Relaxed point defects in AgPtPS2 (Cmc21)

Each is one defect in a periodic cell, named by the atoms that it adds and removes. Nearby atoms may have rearranged, and its site needn't be the most stable one. Unless it was free, the lattice is the bulk crystal's, which may come from another functional.

Pt in place of one S atom (Ag12P12Pt13S23, charge +2), loosely relaxed in r2SCAN:
60
Lattice="11.0607 0 0 0 0 -11.5105 5.5303 8.6604 -5.7553" pbc="T T T"
Ag 9.437 8.163 -14.839
Ag 12.767 8.028 -14.514
Ag 5.463 8.003 -14.234
S 10.971 6.367 -13.652
S 14.64 6.316 -13.625
S 7.425 6.401 -13.587
P 12.882 4.007 -12.001
P 5.534 4.076 -12.006
P 9.228 4.075 -11.972
Ag 3.704 0.798 -11.554
Ag 10.999 0.533 -11.465
Pt 3.676 5.387 -11.389
Pt 7.39 5.44 -11.351
Pt 11.066 5.423 -11.385
Ag 7.4 0.745 -11.258
S 12.919 6.946 -10.88
S 5.497 6.912 -10.823
S 1.805 2.325 -10.75
S 5.521 2.41 -10.727
S 9.306 2.432 -10.704
S 9.29 6.945 -10.578
P 3.655 4.541 -9.148
P 7.327 4.66 -9.107
P 11.166 4.71 -9.099
Ag 13.015 8.532 -9.114
Ag 16.228 8.101 -8.63
Pt 5.52 3.248 -8.487
Pt 12.905 3.163 -8.52
Pt 9.227 3.34 -8.48
S 7.402 1.75 -8.092
S 11.008 1.75 -7.993
Ag 9.436 7.143 -8.049
S 3.715 1.608 -7.907
S 14.474 6.221 -7.832
S 7.085 6.337 -7.836
Pt 11.966 6.381 -7.825
P 12.904 3.904 -6.216
P 5.533 3.979 -6.202
P 9.226 4.01 -6.207
Ag 7.42 0.654 -5.95
Ag 10.984 0.601 -5.742
Ag 3.685 0.601 -5.56
Pt 3.683 5.333 -5.627
Pt 11.1 5.313 -5.593
Pt 7.353 5.391 -5.637
S 9.303 6.96 -5.501
S 12.876 6.943 -5.338
S 5.503 6.872 -5.049
S 1.823 2.266 -4.937
S 5.589 2.339 -4.944
S 9.204 2.348 -4.94
P 3.656 4.62 -3.351
P 11.035 4.633 -3.339
P 7.367 4.703 -3.327
Pt 12.884 3.235 -2.727
Pt 5.51 3.293 -2.725
Pt 9.19 3.299 -2.702
S 3.683 1.666 -2.359
S 10.995 1.738 -2.164
S 7.347 1.808 -2.065

Pt in place of one S atom (Ag12P12Pt13S23, charge -2), loosely relaxed in r2SCAN:
60
Lattice="11.0607 0 0 0 0 -11.5105 5.5303 8.6604 -5.7553" pbc="T T T"
Ag 9.286 8.175 -14.535
Ag 12.767 8.083 -14.337
Ag 5.565 7.951 -14.219
S 7.485 6.305 -13.603
S 11.004 6.291 -13.562
S 14.652 6.299 -13.591
P 9.196 3.994 -11.951
P 5.535 4.054 -11.964
P 12.949 3.993 -11.944
Ag 7.27 0.536 -11.558
Ag 3.816 0.578 -11.543
Pt 3.72 5.431 -11.377
Pt 7.347 5.429 -11.371
Pt 11.076 5.319 -11.341
S 5.535 7.135 -11.117
S 9.252 6.885 -10.794
S 12.899 6.897 -10.801
S 9.1 2.279 -10.678
S 5.552 2.388 -10.704
S 2.026 2.293 -10.637
Pt 11.1 1.834 -9.53
P 11.079 4.479 -9.09
P 3.757 4.736 -9.073
P 7.314 4.71 -9.095
Ag 5.596 8.221 -8.987
Pt 5.518 3.28 -8.454
Pt 9.126 3.312 -8.459
Ag 9.139 7.935 -8.459
Ag 12.874 7.95 -8.482
Pt 13.029 3.323 -8.423
S 7.304 1.727 -7.889
S 3.728 1.713 -7.832
S 11.041 6.252 -7.821
S 7.198 6.373 -7.843
S 14.852 6.392 -7.792
Ag 10.896 1.344 -6.774
P 5.536 4.006 -6.197
P 9.223 4.015 -6.244
P 12.928 4.007 -6.216
Ag 7.482 0.59 -5.624
Pt 3.701 5.376 -5.586
Pt 7.375 5.369 -5.612
Pt 11.091 5.377 -5.605
Ag 3.676 0.609 -5.529
S 9.232 6.893 -5.124
S 1.786 2.332 -4.971
S 9.304 2.327 -5.003
S 5.551 6.853 -4.964
S 12.92 6.907 -5.038
S 5.57 2.355 -4.93
P 3.662 4.623 -3.323
P 7.4 4.635 -3.34
P 11.059 4.639 -3.331
Pt 9.224 3.248 -2.728
Pt 12.899 3.244 -2.723
Pt 5.536 3.293 -2.712
S 3.685 1.692 -2.254
S 7.363 1.718 -2.243
S 11.055 1.74 -2.189
Ag 10.942 0.266 -0.315

Pt in place of one S atom (Ag12P12Pt13S23, charge -4), loosely relaxed in r2SCAN:
60
Lattice="11.0607 0 0 0 0 -11.5105 5.5303 8.6604 -5.7553" pbc="T T T"
Ag 9.565 8.307 -14.886
Ag 12.633 8.078 -14.524
Ag 5.553 7.994 -14.327
S 7.438 6.337 -13.594
S 10.961 6.333 -13.598
S 14.662 6.362 -13.58
P 5.504 4.031 -11.988
P 9.21 4.008 -11.967
P 12.882 4.009 -11.95
Ag 7.564 0.64 -11.423
Ag 11.229 0.633 -11.388
Pt 3.658 5.398 -11.372
Pt 7.369 5.371 -11.378
Pt 11.043 5.364 -11.36
S 5.543 6.925 -10.8
S 9.213 6.889 -10.767
S 12.872 6.883 -10.797
S 9.289 2.335 -10.7
S 1.992 2.35 -10.718
S 5.524 2.358 -10.743
P 7.345 4.607 -9.086
P 3.642 4.651 -9.092
Ag 9.647 8.539 -9.065
P 11.015 4.72 -9.039
Ag 12.518 8.185 -8.715
Pt 5.478 3.247 -8.49
Pt 9.181 3.219 -8.477
Pt 12.862 3.266 -8.495
Ag 5.512 7.925 -8.403
S 3.66 1.698 -7.996
S 11.038 1.72 -7.96
S 7.264 1.648 -7.914
S 7.431 6.264 -7.828
S 14.61 6.314 -7.825
Pt 10.674 6.469 -7.796
P 5.496 3.999 -6.223
P 9.209 3.966 -6.214
P 12.845 3.997 -6.212
Ag 3.607 0.481 -5.928
Ag 11.135 0.618 -5.662
Ag 7.301 0.61 -5.632
Pt 7.381 5.326 -5.603
Pt 3.639 5.361 -5.612
Pt 11.022 5.285 -5.545
S 9.264 6.932 -5.304
S 12.855 6.901 -5.161
S 5.537 6.906 -5.101
S 5.44 2.329 -4.958
S 1.894 2.336 -4.937
S 9.201 2.297 -4.931
P 11.021 4.636 -3.296
P 3.633 4.673 -3.335
P 7.365 4.654 -3.333
Pt 5.475 3.3 -2.728
Pt 9.177 3.258 -2.686
Pt 12.862 3.302 -2.683
S 11.037 1.705 -2.191
S 7.322 1.761 -2.174
S 3.645 1.828 -2.055
Ag 4.895 0.189 -0.555

Pt in place of one S atom (Ag12P12Pt13S23, charge +1, atomic moments summing to 0.8 μB), loosely relaxed in r2SCAN:
60
Lattice="11.0607 0 0 0 0 -11.5105 5.5303 8.6604 -5.7553" pbc="T T T"
Ag 9.382 8.165 -14.77
Ag 12.741 8.02 -14.502
Ag 5.483 8.007 -14.226
S 10.971 6.347 -13.64
S 14.643 6.316 -13.636
S 7.426 6.381 -13.59
P 12.885 4.004 -12.003
P 5.527 4.067 -12.01
P 9.231 4.062 -11.972
Ag 3.684 0.751 -11.578
Ag 11.047 0.542 -11.455
Pt 3.676 5.393 -11.398
Pt 7.391 5.425 -11.361
Pt 11.064 5.417 -11.388
Ag 7.396 0.744 -11.241
S 12.91 6.936 -10.886
S 5.511 6.914 -10.849
S 1.828 2.331 -10.746
S 5.506 2.407 -10.732
S 9.309 2.42 -10.7
S 9.277 6.936 -10.619
P 3.666 4.562 -9.147
P 7.341 4.661 -9.105
P 11.145 4.726 -9.093
Ag 12.983 8.496 -9.091
Ag 5.229 8.093 -8.638
Pt 12.903 3.186 -8.519
Pt 5.522 3.251 -8.495
Pt 9.227 3.333 -8.48
S 7.396 1.745 -8.09
Ag 9.473 7.304 -8.059
S 11.019 1.753 -7.986
S 3.714 1.638 -7.909
S 14.572 6.25 -7.858
S 7.146 6.332 -7.833
Pt 11.958 6.336 -7.78
P 12.89 3.936 -6.23
P 5.535 3.988 -6.216
P 9.218 4.01 -6.205
Ag 7.365 0.621 -5.955
Ag 10.994 0.622 -5.715
Ag 3.708 0.589 -5.591
Pt 3.679 5.345 -5.642
Pt 11.07 5.314 -5.576
Pt 7.351 5.391 -5.635
S 9.261 6.942 -5.392
S 12.861 6.94 -5.362
S 1.839 2.284 -4.953
S 5.581 2.346 -4.958
S 5.502 6.876 -5.045
S 9.179 2.341 -4.946
P 3.651 4.621 -3.363
P 11.024 4.624 -3.334
P 7.36 4.688 -3.333
Pt 12.879 3.235 -2.735
Pt 5.505 3.285 -2.734
Pt 9.185 3.286 -2.702
S 3.682 1.66 -2.369
S 11.003 1.733 -2.168
S 7.337 1.793 -2.067

Pt in place of one S atom (Ag12P12Pt13S23, charge -1, atomic moments summing to 0.7 μB), loosely relaxed in r2SCAN:
60
Lattice="11.0607 0 0 0 0 -11.5105 5.5303 8.6604 -5.7553" pbc="T T T"
Ag 9.306 8.163 -14.502
Ag 12.739 8.074 -14.316
Ag 5.56 7.969 -14.169
S 7.48 6.304 -13.6
S 11.001 6.285 -13.554
S 14.651 6.301 -13.582
P 5.535 4.045 -11.963
P 9.193 3.997 -11.963
P 12.947 3.992 -11.948
Ag 7.267 0.516 -11.557
Ag 3.838 0.562 -11.527
Pt 3.718 5.425 -11.367
Pt 7.351 5.426 -11.373
Pt 11.072 5.317 -11.346
S 5.546 7.078 -11.097
S 9.251 6.886 -10.798
S 12.899 6.886 -10.802
S 9.077 2.294 -10.68
S 5.564 2.386 -10.696
S 2.029 2.289 -10.648
Pt 11.084 1.822 -9.597
P 11.068 4.514 -9.081
P 3.742 4.724 -9.068
P 7.319 4.712 -9.09
Ag 5.616 8.205 -8.985
Pt 5.52 3.286 -8.452
Pt 9.125 3.3 -8.463
Ag 9.152 7.965 -8.485
Ag 12.86 7.967 -8.496
Pt 13.008 3.303 -8.433
S 7.316 1.734 -7.896
S 3.726 1.725 -7.848
S 11.035 6.26 -7.817
S 7.218 6.375 -7.829
S 14.832 6.38 -7.795
Ag 11.037 1.505 -6.824
P 5.541 4.008 -6.195
P 9.217 4.01 -6.24
P 12.926 4.007 -6.217
Ag 3.695 0.606 -5.556
Ag 7.457 0.586 -5.623
Pt 3.702 5.372 -5.588
Pt 7.376 5.375 -5.609
Pt 11.082 5.373 -5.602
S 9.237 6.886 -5.104
S 1.801 2.328 -4.971
S 9.302 2.324 -5.002
S 12.919 6.891 -5.031
S 5.572 2.355 -4.931
S 5.543 6.856 -4.948
P 3.663 4.628 -3.322
P 7.39 4.634 -3.337
P 11.059 4.632 -3.331
Pt 9.219 3.247 -2.732
Pt 12.898 3.244 -2.719
Pt 5.528 3.281 -2.709
S 3.688 1.711 -2.233
S 7.36 1.72 -2.236
S 11.048 1.73 -2.202
Ag 10.88 0.233 -0.347

Pt in place of one S atom (Ag12P12Pt13S23, charge -3, atomic moments summing to 0.8 μB), loosely relaxed in r2SCAN:
60
Lattice="11.0607 0 0 0 0 -11.5105 5.5303 8.6604 -5.7553" pbc="T T T"
Ag 9.524 8.298 -14.868
Ag 12.638 8.069 -14.49
Ag 5.555 7.991 -14.3
S 7.442 6.334 -13.594
S 10.963 6.329 -13.593
S 14.663 6.371 -13.58
P 5.509 4.037 -11.985
P 9.216 4 -11.973
P 12.89 4.017 -11.952
Ag 11.225 0.626 -11.42
Ag 7.482 0.669 -11.379
Pt 3.665 5.41 -11.374
Pt 7.379 5.369 -11.378
Pt 11.048 5.366 -11.361
S 5.552 6.927 -10.808
S 9.219 6.886 -10.766
S 12.874 6.883 -10.779
S 9.29 2.322 -10.709
S 1.975 2.355 -10.721
S 5.478 2.367 -10.74
P 7.358 4.607 -9.092
P 3.649 4.666 -9.097
Ag 9.639 8.544 -9.075
P 11.022 4.697 -9.048
Ag 12.503 8.158 -8.664
Pt 9.192 3.206 -8.489
Pt 5.489 3.267 -8.487
Pt 12.877 3.269 -8.496
Ag 5.517 7.932 -8.423
S 3.667 1.707 -7.999
S 11.054 1.717 -7.963
S 7.273 1.664 -7.916
S 7.436 6.276 -7.837
S 14.617 6.333 -7.825
Pt 10.615 6.435 -7.811
P 5.503 4.01 -6.224
P 9.22 3.95 -6.225
P 12.871 3.995 -6.218
Ag 3.57 0.477 -5.937
Ag 11.128 0.628 -5.654
Ag 7.273 0.601 -5.622
Pt 7.384 5.335 -5.621
Pt 11.041 5.277 -5.556
Pt 3.66 5.381 -5.617
S 9.282 6.885 -5.272
S 12.859 6.897 -5.155
S 5.553 6.906 -5.092
S 5.449 2.35 -4.958
S 1.906 2.342 -4.939
S 9.194 2.29 -4.937
P 11.033 4.631 -3.304
P 3.644 4.684 -3.331
P 7.366 4.651 -3.332
Pt 5.486 3.3 -2.724
Pt 9.186 3.257 -2.699
Pt 12.873 3.305 -2.689
S 11.05 1.709 -2.207
S 7.328 1.758 -2.17
S 3.654 1.835 -2.061
Ag 4.834 0.165 -0.565

P in place of one Ag atom (Ag11P13Pt12S24, charge +2), loosely relaxed in r2SCAN:
60
Lattice="11.0607 0 0 0 0 -11.5105 5.5303 8.6604 -5.7553" pbc="T T T"
Ag 5.475 8.074 -14.596
Ag 9.09 8.044 -14.353
Ag 12.9 8.056 -14.378
S 7.291 6.31 -13.627
S 14.739 6.314 -13.626
S 11.017 6.365 -13.638
P 9.218 4.131 -12.078
P 12.899 4.115 -12.073
P 5.531 4.002 -12.007
Ag 7.325 0.552 -11.491
Ag 3.792 0.576 -11.445
P 11.046 1.279 -11.401
Pt 3.698 5.374 -11.401
Pt 7.363 5.384 -11.4
Pt 11.064 5.433 -11.42
S 9.213 6.917 -10.858
S 12.927 6.911 -10.852
S 1.803 2.388 -10.799
S 9.259 2.394 -10.802
S 5.532 6.878 -10.816
S 5.562 2.346 -10.731
P 3.663 4.628 -9.116
P 7.363 4.63 -9.117
P 11.046 4.671 -9.123
Ag 9.183 8.086 -8.619
Ag 12.812 8.075 -8.613
Pt 5.514 3.256 -8.506
Pt 9.219 3.254 -8.502
Pt 12.863 3.251 -8.509
Ag 5.486 7.939 -8.497
S 3.65 1.737 -7.999
S 7.367 1.734 -7.984
S 11.038 1.695 -7.977
S 11.012 6.331 -7.857
S 7.384 6.292 -7.849
S 14.654 6.293 -7.848
P 5.528 3.976 -6.246
P 9.227 3.989 -6.241
P 12.901 3.987 -6.242
Ag 11.102 0.542 -5.737
Ag 3.704 0.61 -5.733
Ag 7.418 0.605 -5.721
Pt 3.696 5.347 -5.651
Pt 7.368 5.345 -5.657
Pt 11.064 5.371 -5.667
S 5.534 6.874 -5.242
S 9.222 6.88 -5.102
S 12.918 6.875 -5.101
S 1.842 2.316 -4.961
S 5.554 2.318 -4.98
S 9.269 2.319 -4.963
P 3.698 4.644 -3.386
P 7.331 4.643 -3.388
P 11.049 4.675 -3.388
Pt 5.515 3.25 -2.75
Pt 9.191 3.299 -2.754
Pt 12.895 3.289 -2.752
S 7.363 1.75 -2.203
S 3.659 1.753 -2.186
S 11.038 1.664 -2.028

P in place of one Ag atom (Ag11P13Pt12S24, charge -2), loosely relaxed in r2SCAN:
60
Lattice="11.0607 0 0 0 0 -11.5105 5.5303 8.6604 -5.7553" pbc="T T T"
Ag 5.378 8.18 -14.595
Ag 12.98 8.096 -14.474
Ag 9.119 7.986 -14.287
S 14.747 6.344 -13.601
S 7.214 6.377 -13.616
S 11.065 6.353 -13.614
P 5.52 4.02 -11.963
P 12.867 4.017 -11.981
P 9.191 4.08 -11.983
Pt 3.665 5.386 -11.388
Pt 7.343 5.446 -11.384
Pt 11.051 5.44 -11.4
Ag 3.696 0.72 -11.246
S 12.904 6.941 -10.854
S 5.484 6.977 -10.85
S 9.214 6.963 -10.898
S 1.708 2.361 -10.749
S 5.666 2.35 -10.731
S 9.279 2.465 -10.712
P 3.632 4.596 -9.138
P 7.357 4.669 -9.113
P 11.026 4.677 -9.115
Ag 9.419 8.198 -8.777
Ag 12.788 8.193 -8.713
Pt 5.507 3.277 -8.512
Pt 9.185 3.309 -8.486
Pt 12.841 3.253 -8.517
Ag 5.452 7.771 -8.508
S 3.644 1.732 -8.034
S 7.357 1.746 -7.976
S 11 1.733 -7.916
S 14.597 6.231 -7.863
S 7.458 6.308 -7.849
S 11.034 6.334 -7.834
P 5.505 3.995 -6.226
P 9.193 4.034 -6.207
P 12.872 3.985 -6.226
Ag 3.719 0.669 -5.762
Ag 7.372 0.621 -5.74
Ag 11.003 0.686 -5.599
Pt 3.664 5.341 -5.613
Pt 7.33 5.386 -5.612
Pt 11.041 5.381 -5.609
S 5.469 6.878 -5.165
S 9.196 6.942 -5.097
S 12.909 6.91 -5.139
S 5.54 2.346 -4.953
S 1.849 2.334 -4.937
S 9.154 2.386 -4.923
P 3.664 4.649 -3.339
P 11.03 4.639 -3.336
P 7.302 4.682 -3.339
Pt 5.486 3.276 -2.711
Pt 9.15 3.328 -2.713
Pt 12.878 3.285 -2.712
S 10.993 1.673 -2.309
S 3.666 1.731 -2.094
S 7.32 1.766 -2.064
P 10.958 0.31 -0.603
Ag 8.443 0.275 -0.257

P in place of one Ag atom (Ag11P13Pt12S24, charge -1, atomic moments summing to 0.7 μB), loosely relaxed in r2SCAN:
60
Lattice="11.0607 0 0 0 0 -11.5105 5.5303 8.6604 -5.7553" pbc="T T T"
Ag 5.377 8.18 -14.602
Ag 12.978 8.116 -14.489
Ag 9.133 7.993 -14.293
S 11.066 6.347 -13.618
S 14.729 6.334 -13.607
S 7.227 6.366 -13.618
P 5.518 4.019 -11.964
P 12.871 4.019 -11.979
P 9.191 4.076 -11.983
Pt 3.669 5.388 -11.391
Pt 7.341 5.44 -11.393
Pt 11.047 5.439 -11.404
Ag 3.702 0.721 -11.251
S 12.909 6.928 -10.85
S 9.207 6.952 -10.896
S 5.488 6.964 -10.831
S 1.72 2.366 -10.74
S 5.666 2.357 -10.731
S 9.271 2.466 -10.707
P 3.641 4.604 -9.132
P 7.349 4.671 -9.116
P 11.024 4.684 -9.117
Ag 9.373 8.188 -8.764
Ag 12.773 8.172 -8.689
Pt 5.508 3.269 -8.51
Pt 9.182 3.317 -8.488
Pt 12.845 3.266 -8.513
Ag 5.472 7.827 -8.5
S 3.643 1.738 -8.029
S 7.36 1.749 -7.965
S 10.998 1.745 -7.933
S 14.614 6.251 -7.856
S 7.436 6.32 -7.844
S 11.019 6.343 -7.835
P 5.511 3.993 -6.225
P 9.193 4.028 -6.211
P 12.867 3.986 -6.224
Ag 3.71 0.66 -5.761
Ag 7.375 0.611 -5.73
Ag 11.016 0.651 -5.654
Pt 3.662 5.336 -5.616
Pt 7.34 5.389 -5.616
Pt 11.037 5.38 -5.617
S 5.468 6.869 -5.171
S 9.202 6.942 -5.102
S 12.909 6.903 -5.139
S 1.84 2.326 -4.946
S 5.54 2.343 -4.949
S 9.174 2.373 -4.936
P 3.661 4.645 -3.342
P 11.028 4.647 -3.347
P 7.311 4.674 -3.342
Pt 5.491 3.278 -2.711
Pt 9.158 3.304 -2.72
Pt 12.874 3.27 -2.718
S 10.998 1.694 -2.266
S 3.658 1.74 -2.102
S 7.335 1.77 -2.08
P 10.96 0.326 -0.548
Ag 8.425 0.282 -0.254

P in place of one Pt atom (Ag12P13Pt11S24, charge +1), loosely relaxed in r2SCAN:
60
Lattice="11.0607 0 0 0 0 -11.5105 5.5303 8.6604 -5.7553" pbc="T T T"
Ag 12.904 8.115 -14.45
Ag 5.474 8.068 -14.364
Ag 9.112 8.104 -14.418
S 7.354 6.346 -13.616
S 11.051 6.317 -13.619
S 14.695 6.348 -13.613
P 5.537 4.049 -12
P 9.204 3.989 -12.013
P 12.933 3.99 -12.01
Ag 3.75 0.614 -11.454
Ag 7.387 0.619 -11.481
Ag 11.105 0.591 -11.465
Pt 3.659 5.402 -11.399
Pt 7.419 5.401 -11.403
P 11.06 5.369 -11.377
S 5.547 6.91 -10.889
S 9.363 6.856 -10.9
S 12.8 6.863 -10.864
S 1.857 2.359 -10.735
S 5.566 2.391 -10.736
S 9.267 2.357 -10.734
P 11.048 4.628 -9.085
P 3.674 4.654 -9.117
P 7.372 4.657 -9.119
Ag 5.479 8.077 -8.654
Ag 9.154 8.079 -8.64
Ag 12.87 8.074 -8.595
Pt 5.521 3.285 -8.502
Pt 9.203 3.27 -8.488
Pt 12.896 3.271 -8.491
S 7.35 1.743 -7.928
S 11.046 1.74 -7.942
S 3.676 1.753 -7.929
S 7.344 6.341 -7.869
S 11.02 6.315 -7.867
S 14.719 6.334 -7.864
P 5.54 4.028 -6.245
P 9.224 4.02 -6.242
P 12.914 4.021 -6.24
Ag 11.086 0.645 -5.656
Pt 3.696 5.396 -5.652
Pt 7.389 5.398 -5.656
Pt 11.075 5.39 -5.652
Ag 3.76 0.614 -5.648
Ag 7.399 0.595 -5.639
S 5.55 6.905 -5.103
S 9.242 6.908 -5.119
S 12.918 6.911 -5.13
S 1.881 2.36 -4.964
S 5.567 2.382 -4.963
S 9.219 2.36 -4.964
P 3.675 4.67 -3.372
P 7.372 4.674 -3.378
P 11.059 4.669 -3.367
Pt 9.22 3.287 -2.762
Pt 12.892 3.282 -2.751
Pt 5.523 3.302 -2.749
S 11.047 1.74 -2.211
S 3.684 1.753 -2.205
S 7.367 1.769 -2.219

P in place of one S atom (Ag12P13Pt12S23, charge -1), loosely relaxed in r2SCAN:
60
Lattice="11.0607 0 0 0 0 -11.5105 5.5303 8.6604 -5.7553" pbc="T T T"
Ag 5.457 8.062 -14.389
Ag 12.812 8.057 -14.375
Ag 9.144 8.004 -14.297
S 7.298 6.306 -13.615
S 11.027 6.293 -13.606
S 14.69 6.324 -13.606
P 5.52 4.003 -12
P 9.209 3.993 -11.999
P 12.89 4.003 -11.998
Ag 7.35 0.574 -11.529
Ag 11.055 0.596 -11.479
Ag 3.705 0.603 -11.395
Pt 3.678 5.377 -11.403
Pt 7.36 5.366 -11.395
Pt 11.053 5.368 -11.396
S 9.212 6.902 -10.922
S 5.531 6.9 -10.842
S 12.91 6.885 -10.798
S 1.837 2.345 -10.735
S 5.554 2.346 -10.735
S 9.206 2.328 -10.741
P 3.654 4.639 -9.126
P 7.346 4.636 -9.117
P 11.021 4.674 -9.118
Ag 9.552 8.198 -8.84
Pt 9.187 3.24 -8.517
Pt 5.498 3.258 -8.507
Pt 12.864 3.258 -8.514
Ag 5.502 7.987 -8.519
Ag 12.563 7.971 -8.439
S 3.661 1.72 -8
S 11.029 1.729 -7.956
S 7.317 1.711 -7.943
S 7.365 6.302 -7.865
S 14.666 6.312 -7.855
P 10.86 6.346 -7.826
P 5.517 4.01 -6.255
P 9.218 4.005 -6.267
P 12.876 4.022 -6.263
Ag 3.696 0.626 -5.757
Ag 7.354 0.565 -5.681
Ag 11.089 0.606 -5.666
Pt 3.673 5.379 -5.651
Pt 7.37 5.371 -5.66
Pt 11.045 5.386 -5.669
S 5.532 6.893 -5.118
S 9.211 6.899 -5.086
S 12.897 6.894 -5.1
S 1.86 2.366 -4.981
S 5.53 2.359 -4.985
S 9.218 2.352 -4.986
P 3.658 4.644 -3.364
P 7.352 4.635 -3.375
P 11.041 4.63 -3.364
Pt 5.502 3.266 -2.746
Pt 9.195 3.257 -2.748
Pt 12.88 3.261 -2.742
S 7.343 1.715 -2.266
S 3.668 1.726 -2.167
S 11.035 1.719 -2.237

S in place of one Ag atom (Ag11P12Pt12S25, charge +1), loosely relaxed in r2SCAN:
60
Lattice="11.0607 0 0 0 0 -11.5105 5.5303 8.6604 -5.7553" pbc="T T T"
Ag 5.544 8.211 -14.632
Ag 12.875 8.027 -14.308
Ag 9.087 8.053 -14.342
S 7.275 6.338 -13.602
S 11.005 6.326 -13.601
S 14.765 6.345 -13.608
P 5.528 4.025 -11.971
P 9.214 4.026 -11.971
P 12.892 4.027 -11.977
Pt 3.691 5.405 -11.388
Pt 7.37 5.407 -11.378
Pt 11.057 5.415 -11.391
Ag 7.51 0.649 -11.35
Ag 3.615 0.674 -11.312
S 9.221 6.92 -10.875
S 12.912 6.914 -10.842
S 5.532 6.97 -10.806
S 1.753 2.388 -10.722
S 5.548 2.366 -10.713
S 9.312 2.389 -10.72
P 3.649 4.641 -9.12
P 7.371 4.636 -9.119
P 11.042 4.671 -9.111
Ag 9.403 8.205 -8.775
Ag 12.715 8.135 -8.647
Pt 5.509 3.285 -8.494
Pt 9.204 3.282 -8.494
Pt 12.872 3.285 -8.493
Ag 5.531 7.774 -8.524
S 7.348 1.749 -7.987
S 3.659 1.759 -7.985
S 11.037 1.747 -7.915
S 7.476 6.307 -7.854
S 11.003 6.335 -7.828
S 14.607 6.319 -7.847
P 5.521 4.014 -6.227
P 9.216 4.012 -6.221
P 12.896 4.027 -6.222
Ag 3.738 0.621 -5.757
Ag 7.342 0.587 -5.766
Ag 11.087 0.65 -5.662
Pt 3.681 5.402 -5.627
Pt 7.366 5.388 -5.63
Pt 11.055 5.389 -5.617
S 5.525 6.89 -5.159
S 9.215 6.925 -5.097
S 12.901 6.928 -5.084
S 1.899 2.357 -4.959
S 5.548 2.362 -4.954
S 9.183 2.35 -4.959
P 11.042 4.648 -3.351
P 3.684 4.673 -3.349
P 7.34 4.662 -3.345
Pt 5.513 3.285 -2.72
Pt 9.173 3.263 -2.723
Pt 12.909 3.271 -2.731
S 11.049 1.702 -2.339
S 3.68 1.755 -2.122
S 7.339 1.756 -2.134
S 11.093 0.347 -0.716

S in place of one Ag atom (Ag11P12Pt12S25, charge -1), loosely relaxed in r2SCAN:
60
Lattice="11.0607 0 0 0 0 -11.5105 5.5303 8.6604 -5.7553" pbc="T T T"
Ag 9.149 8.06 -14.388
Ag 12.855 8.085 -14.422
Ag 5.439 8.052 -14.218
S 7.328 6.327 -13.611
S 14.695 6.334 -13.603
S 11.03 6.364 -13.617
P 5.539 4.021 -11.99
P 9.238 4.037 -11.991
P 12.903 4.038 -11.993
Ag 3.549 0.66 -11.411
Ag 7.54 0.653 -11.417
Pt 3.698 5.4 -11.395
Pt 7.385 5.397 -11.398
Pt 11.075 5.435 -11.408
S 9.218 6.931 -10.857
S 1.725 2.383 -10.761
S 9.35 2.389 -10.758
S 5.547 6.934 -10.83
S 12.941 6.935 -10.841
S 5.55 2.346 -10.744
P 3.677 4.631 -9.133
P 7.375 4.637 -9.124
P 11.053 4.67 -9.139
Ag 5.424 8.1 -8.611
Ag 9.16 8.085 -8.602
Ag 12.875 8.077 -8.576
Pt 5.524 3.26 -8.514
Pt 9.217 3.276 -8.53
Pt 12.889 3.28 -8.536
S 3.659 1.741 -7.99
S 7.375 1.744 -7.973
S 11.056 1.748 -7.971
S 7.362 6.28 -7.851
S 11.025 6.339 -7.863
S 14.712 6.281 -7.855
P 9.239 4.018 -6.262
P 12.908 4.018 -6.265
P 5.542 3.99 -6.239
S 5.555 8.548 -6.067
Ag 3.688 0.628 -5.714
Ag 7.438 0.623 -5.707
Ag 11.082 0.636 -5.666
Pt 11.073 5.398 -5.657
Pt 3.712 5.362 -5.641
Pt 7.376 5.362 -5.631
S 9.216 6.924 -5.129
S 12.94 6.919 -5.136
S 5.554 2.335 -4.967
S 1.858 2.375 -4.975
S 9.254 2.38 -4.975
S 5.54 6.861 -5.004
P 7.367 4.647 -3.361
P 3.691 4.653 -3.364
P 11.057 4.686 -3.375
Pt 12.893 3.319 -2.754
Pt 5.526 3.274 -2.739
Pt 9.216 3.321 -2.749
S 3.66 1.76 -2.189
S 7.377 1.757 -2.188
S 11.055 1.873 -2.205

S in place of one Pt atom (Ag12P12Pt11S25, charge +2), relaxed in r2SCAN:
60
Lattice="11.0607 0 0 0 0 -11.5105 5.5303 8.6604 -5.7553" pbc="T T T"
Ag 9.196 8.114 -14.507
Ag 12.778 8.08 -14.41
Ag 5.513 8.008 -14.312
S 10.997 6.362 -13.689
S 7.395 6.341 -13.624
S 14.672 6.355 -13.602
P 5.531 4.039 -12.005
P 9.15 3.953 -12.008
P 12.976 3.974 -11.984
Ag 3.747 0.615 -11.485
Ag 7.323 0.595 -11.488
Ag 11.119 0.6 -11.451
Pt 3.667 5.424 -11.38
Pt 7.408 5.411 -11.401
S 11.069 5.252 -11.267
S 5.549 6.923 -10.963
S 9.224 6.934 -10.841
S 1.878 2.349 -10.718
S 9.23 2.332 -10.734
S 5.558 2.374 -10.735
S 12.956 6.968 -10.727
P 3.696 4.647 -9.113
P 7.352 4.65 -9.124
P 11.051 4.612 -9.014
Ag 5.51 8.135 -8.8
Ag 8.983 8.093 -8.624
Pt 5.519 3.262 -8.493
Pt 9.189 3.259 -8.494
Pt 12.909 3.268 -8.479
Ag 13.056 8.046 -8.434
S 7.358 1.735 -7.951
S 11.048 1.721 -7.976
S 3.669 1.742 -7.919
S 7.296 6.324 -7.866
S 11.016 6.341 -7.896
S 14.818 6.315 -7.845
P 5.541 4.001 -6.23
P 9.22 4.028 -6.25
P 12.921 4.033 -6.231
Ag 7.499 0.582 -5.707
Pt 7.378 5.389 -5.658
Pt 11.078 5.392 -5.674
Ag 3.703 0.638 -5.64
Ag 11.075 0.712 -5.647
Pt 3.71 5.389 -5.646
S 9.233 6.908 -5.178
S 5.556 6.908 -5.093
S 12.927 6.902 -5.136
S 5.592 2.346 -4.965
S 9.214 2.369 -4.965
S 1.876 2.383 -4.944
P 3.672 4.679 -3.361
P 7.365 4.669 -3.38
P 11.045 4.708 -3.384
Pt 5.516 3.293 -2.75
Pt 9.222 3.288 -2.77
Pt 12.881 3.305 -2.734
S 11.047 1.743 -2.198
S 3.667 1.766 -2.202
S 7.369 1.777 -2.217
